Relaxed point defects in HgCuAlSe3 (C2221)

Each is one defect in a periodic cell, named by the atoms that it adds and removes. Nearby atoms may have rearranged, and its site needn't be the most stable one. Unless it was free, the lattice is the bulk crystal's, which may come from another functional.

One interstitial H atom (Al8Cu8HHg8Se24, charge +1), relaxed in HSE06:
49
Lattice="8.7199 -2.8633 -5.6881 8.7199 -2.8633 5.6881 -8.7199 -8.5899 0" pbc="T T T"
Cu 0.971 -11.095 -5.316
Se 6.037 -7.166 -4.32
Se 8.681 -4.377 -4.294
Se 2.695 -10.034 -4.132
Cu 7.375 -8.595 -2.874
Al 10.051 -5.75 -2.853
Cu 7.395 -2.836 -2.903
Al 1.325 -8.57 -2.841
Hg 4.441 -5.733 -2.798
Hg 4.475 -11.506 -2.722
Se 2.867 -1.67 -1.725
Se 2.612 -7.103 -1.475
Se 11.335 -4.288 -1.486
Se -0.029 -9.984 -1.443
Se 6.032 -9.938 -1.366
Se 8.68 -7.13 -1.449
Se -0.059 -4.271 -1.436
Se 6.052 -4.225 -1.409
Se -2.674 -7.044 -1.316
H 1.929 -0.89 -0.863
Al 7.313 -5.736 -0.051
Al -1.428 -2.858 -0.053
Cu 1.258 -11.491 -0.038
Al 7.316 -11.436 -0.025
Al -1.377 -8.59 -0.034
Hg 4.195 -8.559 0.012
Cu 9.97 -8.633 -0.046
Cu 1.25 -5.742 -0.011
Hg -4.525 -5.656 0.06
Hg 12.916 -5.724 0.059
Hg 4.343 -3.009 0.219
Se 6.018 -7.182 1.342
Se 6.011 -12.888 1.355
Se 2.595 -10.094 1.437
Se 8.677 -10.073 1.408
Se -2.664 -10.02 1.382
Se 11.34 -7.284 1.422
Se -0.037 -7.22 1.413
Se 8.666 -4.357 1.388
Se 2.596 -4.389 1.479
Hg 4.556 -11.195 2.744
Al 9.963 -5.856 2.721
Al 1.335 -8.605 2.82
Cu 7.36 -8.59 2.806
Cu 7.368 -2.893 2.821
Hg 4.452 -5.756 2.892
Se -0.056 -9.987 4.235
Se 2.617 -7.147 4.185
Se 6.005 -4.219 4.311

One interstitial H atom (Al8Cu8HHg8Se24, atomic moments summing to 0.7 μB), loosely relaxed in HSE06:
49
Lattice="8.7199 -2.8633 -5.6881 8.7199 -2.8633 5.6881 -8.7199 -8.5899 0" pbc="T T T"
Cu 0.987 -11.065 -5.245
Se 6.061 -7.182 -4.306
Se 8.731 -4.407 -4.293
Se 2.737 -10.042 -4.084
Cu 7.446 -2.869 -2.904
Hg 4.538 -11.602 -2.794
Al 1.353 -8.574 -2.828
Cu 7.379 -8.624 -2.843
Al 10.018 -5.798 -2.793
Hg 4.496 -5.674 -2.766
Se 2.673 -1.534 -1.795
Se 2.64 -7.086 -1.494
Se -0.059 -4.282 -1.475
Se 11.343 -4.287 -1.496
Se -0.007 -9.979 -1.44
Se 6.009 -9.966 -1.351
Se 8.66 -7.17 -1.385
Se 6.077 -4.186 -1.39
Se -2.666 -7.112 -1.313
Cu 1.261 -5.733 -0.068
Al 7.264 -5.743 -0.073
Cu 1.277 -11.488 -0.033
Al 7.315 -11.429 -0.004
Cu 9.996 -8.688 -0.041
Al -1.334 -8.601 0.018
Hg 4.197 -8.553 0.022
Al -1.389 -2.886 -0.032
Hg -4.479 -5.692 0.061
Hg 12.915 -5.714 0.059
Hg 4.169 -2.882 0.247
Se 8.644 -4.37 1.341
Se 6.04 -12.917 1.36
Se -2.513 -10.06 1.432
Se 2.605 -10.084 1.447
Se 8.682 -10.079 1.434
Se 11.355 -7.312 1.414
Se 0 -7.194 1.414
Se 5.995 -7.172 1.372
Se 2.474 -4.491 1.597
Al 9.948 -5.856 2.652
Hg 4.526 -11.293 2.77
Al 1.351 -8.589 2.834
Cu 7.328 -8.611 2.822
Hg 4.444 -5.661 2.869
Cu 7.449 -2.94 2.889
Se 2.665 -7.172 4.202
Se -0.024 -9.969 4.282
H 10.33 -3.408 4.277
Se 6.039 -4.231 4.352

One interstitial H atom (Al8Cu8HHg8Se24, charge -1), relaxed in HSE06:
49
Lattice="8.7199 -2.8633 -5.6881 8.7199 -2.8633 5.6881 -8.7199 -8.5899 0" pbc="T T T"
Se 2.768 -10.145 -4.274
H 0.042 -9.666 -4.301
Se 6.078 -7.147 -4.27
Se 8.714 -4.293 -4.283
Al 1.067 -8.792 -3.201
Al 10.062 -5.72 -2.895
Cu 7.365 -8.657 -2.801
Cu 7.319 -2.907 -2.806
Hg 4.576 -11.313 -2.734
Hg 4.336 -5.838 -2.681
Se 2.523 -7.355 -1.601
Se 11.391 -4.259 -1.554
Se 8.707 -7.094 -1.465
Se 2.696 -1.467 -1.514
Se -0.036 -10.033 -1.412
Se -2.635 -7.089 -1.367
Se 6.004 -4.306 -1.364
Se 0.015 -4.232 -1.397
Se 6.224 -10.087 -1.208
Hg 4.287 -8.631 -0.154
Cu -7.317 -8.643 -0.064
Cu 10.104 -8.507 -0.086
Cu 1.347 -5.852 -0.095
Cu 1.349 -11.486 -0.014
Al -1.356 -8.609 -0.023
Al 7.348 -5.736 -0.006
Hg 12.952 -5.645 0.019
Al -1.361 -2.837 0.009
Hg -4.414 -5.68 0.069
Hg 4.267 -2.864 0.078
Al 7.685 -11.623 0.317
Se 5.979 -7.15 1.333
Se 5.995 -12.922 1.44
Se 2.677 -10.053 1.432
Se -2.667 -10.032 1.378
Se 8.722 -9.772 1.431
Se -0.01 -7.213 1.41
Se 2.606 -4.373 1.43
Se 8.723 -4.353 1.402
Se 11.421 -7.199 1.466
Al 1.369 -8.613 2.809
Al 10.086 -5.756 2.809
Cu 7.403 -2.868 2.819
Hg 4.439 -11.378 2.888
Cu 7.321 -8.437 2.876
Hg 4.433 -5.68 2.881
Se 0.053 -10.019 4.222
Se 2.669 -7.156 4.201
Se 6.054 -4.229 4.326
